Relaxed crystal structures

Sc6Ga2O (P21/c), relaxed in r2SCAN:
{"group": "P2_1/c", "cell": {"a": 5.986, "b": 6.223, "c": 10.895, "beta": 122.36}, "sites": [["Sc", "4e", 0.1738, -0.0033, 0.2439], ["Sc", "4e", 0.2153, 0.6943, 0.0268], ["Sc", "4e", 0.3395, 0.1949, 0.0283], ["Ga", "4e", 0.2904, 0.0622, 0.7523], ["O", "2a", 0, 0, 0]]}
